Relaxed structures: In0.3125Al0.6875P/In0.3125Ga0.6875P on GaAs0.6875P0.3125(001)

Each layer is strained to the substrate's lattice, and an alloy is one quasirandom cell.

Bulk In0.3125Al0.6875P, strained in its (001) plane (11 Al, 5 In and 16 P atoms), relaxed in r2SCAN+rVV10:
32
Lattice="7.897 0 0 0 7.897 0 0 0 11.1923" pbc="T T T"
In 0.007 3.983 0.703
Al 3.945 3.982 0.699
In 0.01 7.86 0.699
In 3.941 7.865 0.695
P 5.824 4.061 2.121
P 2.073 3.949 2.19
P 5.925 7.792 2.213
P 1.976 0.003 2.282
Al 1.99 1.993 3.58
In 5.909 1.998 3.578
Al 1.99 5.907 3.571
Al 5.909 5.904 3.573
P 3.961 5.921 4.923
P 7.887 5.908 4.902
P 0.097 1.983 5.012
P 3.851 1.976 5.034
Al 3.95 3.979 6.295
Al 7.894 3.976 6.293
Al 3.95 7.866 6.297
Al 7.894 7.864 6.295
P 5.92 3.947 7.645
P 1.975 4.059 7.581
P 1.984 7.788 7.604
P 5.909 0 7.667
In 1.995 1.989 9.016
Al 5.902 1.989 9.021
Al 1.991 5.908 9.016
Al 5.904 5.907 9.012
P 0.009 5.921 10.288
P 7.798 1.973 10.4
P 3.937 5.823 10.38
P 4.047 2.073 10.492

Bulk In0.3125Ga0.6875P, strained in its (001) plane (11 Ga, 5 In and 16 P atoms), relaxed in r2SCAN+rVV10:
32
Lattice="7.897 0 0 0 7.897 0 0 0 11.1423" pbc="T T T"
In 0.007 3.984 0.695
Ga 3.947 3.988 0.696
In 0.01 7.857 0.695
In 3.942 7.865 0.696
P 5.829 4.06 2.11
P 2.068 3.949 2.178
P 5.925 7.79 2.204
P 1.976 0.005 2.272
Ga 1.994 1.993 3.574
In 5.91 1.998 3.558
Ga 1.992 5.907 3.559
Ga 5.907 5.903 3.556
P 3.963 5.92 4.903
P 7.884 5.904 4.88
P 0.092 1.985 4.986
P 3.86 1.976 5.01
Ga 3.948 3.98 6.267
Ga 7.896 3.977 6.267
Ga 3.947 7.864 6.268
Ga 7.896 7.862 6.267
P 5.905 0.001 7.631
P 5.919 3.948 7.608
P 1.975 4.051 7.551
P 1.986 7.791 7.574
In 1.994 1.988 8.979
Ga 5.9 1.992 8.981
Ga 1.991 5.904 8.966
Ga 5.904 5.906 8.968
P 0.012 5.92 10.24
P 3.932 5.832 10.333
P 7.797 1.971 10.354
P 4.042 2.072 10.449

A superlattice of the two layers (15 Al, 15 Ga, 18 In and 48 P atoms), relaxed in r2SCAN:
96
Lattice="7.897 0 0 0 7.897 0 0 0 33.5019" pbc="T T T"
In 0.061 7.856 0.728
In 0.056 3.979 0.798
Al 3.896 3.981 0.807
In 3.896 7.863 0.786
P 5.83 4.045 2.149
P 5.943 7.805 2.214
P 2.072 3.965 2.321
P 1.961 7.889 2.385
In 5.914 1.991 3.61
Al 5.914 5.911 3.579
Al 1.987 1.988 3.655
Al 1.987 5.915 3.668
P 7.866 5.911 4.94
P 3.985 5.925 4.957
P 0.087 1.983 5.055
P 3.864 1.975 5.073
Al 3.961 3.981 6.319
Al 7.887 3.979 6.317
Al 3.961 7.866 6.321
Al 7.887 7.864 6.318
P 1.974 4.061 7.586
P 1.984 7.787 7.602
P 5.913 0.001 7.679
P 5.926 3.948 7.663
In 1.99 1.985 9.008
Al 5.911 1.985 9.015
Al 1.987 5.914 9.01
Al 5.913 5.913 9.008
P 3.941 5.829 10.346
P 0.009 5.938 10.283
P 7.797 1.956 10.396
P 4.053 2.069 10.458
Al 3.954 3.983 11.828
In 3.953 7.864 11.842
In 0.001 3.982 11.854
In 0.002 7.86 11.91
P 2.086 3.945 13.287
P 5.814 4.071 13.256
P 2.011 0.011 13.438
P 5.894 7.788 13.409
Al 2.019 2.023 14.697
In 5.875 2.027 14.724
Al 2.013 5.882 14.663
Al 5.876 5.879 14.743
P 0.026 5.888 15.928
P 0.111 1.999 16.045
P 3.909 5.816 16.081
P 3.832 2.085 16.196
In 0.057 7.854 17.5
In 0.047 3.984 17.56
Ga 3.893 3.987 17.581
In 3.896 7.864 17.553
P 5.829 4.041 18.918
P 5.939 7.802 18.98
P 2.059 3.966 19.081
P 1.961 7.889 19.146
Ga 5.908 5.908 20.343
Ga 1.987 1.989 20.422
In 5.913 1.988 20.369
Ga 1.985 5.914 20.432
P 3.98 5.924 21.718
P 7.863 5.907 21.7
P 0.081 1.983 21.809
P 3.869 1.973 21.826
Ga 3.956 3.981 23.075
Ga 7.888 3.979 23.073
Ga 3.955 7.864 23.077
Ga 7.887 7.861 23.075
P 1.973 4.052 24.344
P 5.907 0.001 24.43
P 5.923 3.947 24.411
P 1.984 7.789 24.362
In 1.987 1.983 25.763
Ga 5.906 1.988 25.764
Ga 1.986 5.909 25.75
Ga 5.91 5.91 25.752
P 0.01 5.934 27.026
P 7.793 1.955 27.141
P 3.938 5.836 27.092
P 4.048 2.068 27.206
In -0.001 3.982 28.592
Ga 3.957 3.988 28.568
In 3.955 7.864 28.586
In 7.896 7.854 28.646
P 2.082 3.944 30.018
P 5.818 4.064 29.994
P 5.896 7.784 30.145
P 2.008 0.008 30.164
Ga 2.026 2.018 31.428
Ga 2.016 5.882 31.396
In 5.88 2.02 31.456
Ga 5.875 5.876 31.475
P 0.027 5.882 32.672
P 0.115 2 32.778
P 3.91 5.815 32.818
P 3.838 2.08 32.927
